Relaxed structures from a DFT study of a single Cu adatom on one layer of pseudomorphic Rh on Ru(0001)

They can include metastable forms and reference structures, such as a clean host or a free molecule. Learned potentials proposed many of the starting structures, and made any amorphous part.

A clean slab (Rh16Ru48), relaxed in r2SCAN+rVV10 with the first 32 atoms held:
64
Lattice="10.7864 0 0 5.3932 9.3413 0 0 0 21.9" pbc="T T F"
Ru 0 0 2
Ru 2.697 0 2
Ru 5.393 0 2
Ru 8.09 0 2
Ru 1.348 2.335 2
Ru 4.045 2.335 2
Ru 6.742 2.335 2
Ru 9.438 2.335 2
Ru 2.697 4.671 2
Ru 5.393 4.671 2
Ru 8.09 4.671 2
Ru 10.786 4.671 2
Ru 4.045 7.006 2
Ru 6.742 7.006 2
Ru 9.438 7.006 2
Ru 12.135 7.006 2
Ru 2.697 1.557 4.127
Ru 5.393 1.557 4.127
Ru 8.09 1.557 4.127
Ru 10.786 1.557 4.127
Ru 4.045 3.892 4.127
Ru 6.742 3.892 4.127
Ru 9.438 3.892 4.127
Ru 12.135 3.892 4.127
Ru 5.393 6.228 4.127
Ru 8.09 6.228 4.127
Ru 10.786 6.228 4.127
Ru 13.483 6.228 4.127
Ru 6.742 8.563 4.127
Ru 9.438 8.563 4.127
Ru 12.135 8.563 4.127
Ru 14.831 8.563 4.127
Ru 0 0 6.217
Ru 2.697 0 6.217
Ru 5.393 0 6.217
Ru 8.09 0 6.217
Ru 1.348 2.335 6.217
Ru 4.045 2.335 6.217
Ru 6.742 2.335 6.217
Ru 9.438 2.335 6.217
Ru 2.697 4.671 6.217
Ru 5.393 4.671 6.217
Ru 8.09 4.671 6.217
Ru 10.786 4.671 6.217
Ru 4.045 7.006 6.217
Ru 6.742 7.006 6.217
Ru 9.438 7.006 6.217
Ru 12.135 7.006 6.217
Rh 2.697 1.557 8.327
Rh 5.393 1.557 8.327
Rh 8.09 1.557 8.327
Rh 10.786 1.557 8.327
Rh 4.045 3.892 8.327
Rh 6.742 3.892 8.327
Rh 9.438 3.892 8.327
Rh 12.135 3.892 8.327
Rh 5.393 6.228 8.327
Rh 8.09 6.228 8.327
Rh 10.786 6.228 8.327
Rh 13.483 6.228 8.327
Rh 6.742 8.563 8.327
Rh 9.438 8.563 8.327
Rh 12.135 8.563 8.327
Rh 14.831 8.563 8.327

A clean slab (Rh16Ru48), relaxed in PBEsol with the first 32 atoms held:
64
Lattice="10.7644 0 0 5.3822 9.3222 0 0 0 21.8553" pbc="T T F"
Ru 0 0 1.996
Ru 2.691 0 1.996
Ru 5.382 0 1.996
Ru 8.073 0 1.996
Ru 1.345 2.33 1.996
Ru 4.037 2.33 1.996
Ru 6.728 2.33 1.996
Ru 9.419 2.33 1.996
Ru 2.691 4.661 1.996
Ru 5.382 4.661 1.996
Ru 8.073 4.661 1.996
Ru 10.764 4.661 1.996
Ru 4.037 6.992 1.996
Ru 6.728 6.992 1.996
Ru 9.419 6.992 1.996
Ru 12.11 6.992 1.996
Ru 2.691 1.554 4.118
Ru 5.382 1.554 4.118
Ru 8.073 1.554 4.118
Ru 10.764 1.554 4.118
Ru 4.037 3.884 4.118
Ru 6.728 3.884 4.118
Ru 9.419 3.884 4.118
Ru 12.11 3.884 4.118
Ru 5.382 6.215 4.118
Ru 8.073 6.215 4.118
Ru 10.764 6.215 4.118
Ru 13.456 6.215 4.118
Ru 6.728 8.545 4.118
Ru 9.419 8.545 4.118
Ru 12.11 8.545 4.118
Ru 14.801 8.545 4.118
Ru 0 0 6.205
Ru 2.691 0 6.205
Ru 5.382 0 6.205
Ru 8.073 0 6.205
Ru 1.345 2.33 6.205
Ru 4.037 2.33 6.205
Ru 6.728 2.33 6.205
Ru 9.419 2.33 6.205
Ru 2.691 4.661 6.205
Ru 5.382 4.661 6.205
Ru 8.073 4.661 6.205
Ru 10.764 4.661 6.205
Ru 4.037 6.992 6.205
Ru 6.728 6.992 6.205
Ru 9.419 6.992 6.205
Ru 12.11 6.992 6.205
Rh 2.691 1.554 8.309
Rh 5.382 1.554 8.309
Rh 8.073 1.554 8.309
Rh 10.764 1.554 8.309
Rh 4.037 3.884 8.309
Rh 6.728 3.884 8.309
Rh 9.419 3.884 8.309
Rh 12.11 3.884 8.309
Rh 5.382 6.215 8.309
Rh 8.073 6.215 8.309
Rh 10.764 6.215 8.309
Rh 13.456 6.215 8.309
Rh 6.728 8.545 8.309
Rh 9.419 8.545 8.309
Rh 12.11 8.545 8.309
Rh 14.801 8.545 8.309

A clean slab (Rh16Ru48), relaxed in RPBE with the first 32 atoms held:
64
Lattice="10.9376 0 0 5.4688 9.4723 0 0 0 22.207" pbc="T T F"
Ru 0 0 2.028
Ru 2.734 0 2.028
Ru 5.469 0 2.028
Ru 8.203 0 2.028
Ru 1.367 2.368 2.028
Ru 4.102 2.368 2.028
Ru 6.836 2.368 2.028
Ru 9.57 2.368 2.028
Ru 2.734 4.736 2.028
Ru 5.469 4.736 2.028
Ru 8.203 4.736 2.028
Ru 10.938 4.736 2.028
Ru 4.102 7.104 2.028
Ru 6.836 7.104 2.028
Ru 9.57 7.104 2.028
Ru 12.305 7.104 2.028
Ru 2.734 1.579 4.184
Ru 5.469 1.579 4.184
Ru 8.203 1.579 4.184
Ru 10.938 1.579 4.184
Ru 4.102 3.947 4.184
Ru 6.836 3.947 4.184
Ru 9.57 3.947 4.184
Ru 12.305 3.947 4.184
Ru 5.469 6.315 4.184
Ru 8.203 6.315 4.184
Ru 10.938 6.315 4.184
Ru 13.672 6.315 4.184
Ru 6.836 8.683 4.184
Ru 9.57 8.683 4.184
Ru 12.305 8.683 4.184
Ru 15.039 8.683 4.184
Ru 0 0 6.3
Ru 2.734 0 6.3
Ru 5.469 0 6.3
Ru 8.203 0 6.3
Ru 1.367 2.368 6.3
Ru 4.102 2.368 6.3
Ru 6.836 2.368 6.3
Ru 9.57 2.368 6.3
Ru 2.734 4.736 6.3
Ru 5.469 4.736 6.3
Ru 8.203 4.736 6.3
Ru 10.938 4.736 6.3
Ru 4.102 7.104 6.3
Ru 6.836 7.104 6.3
Ru 9.57 7.104 6.3
Ru 12.305 7.104 6.3
Rh 2.734 1.579 8.445
Rh 5.469 1.579 8.445
Rh 8.203 1.579 8.445
Rh 10.938 1.579 8.445
Rh 4.102 3.947 8.445
Rh 6.836 3.947 8.445
Rh 9.57 3.947 8.445
Rh 12.305 3.947 8.445
Rh 5.469 6.315 8.445
Rh 8.203 6.315 8.445
Rh 10.938 6.315 8.445
Rh 13.672 6.315 8.445
Rh 6.836 8.683 8.445
Rh 9.57 8.683 8.445
Rh 12.305 8.683 8.445
Rh 15.039 8.683 8.445
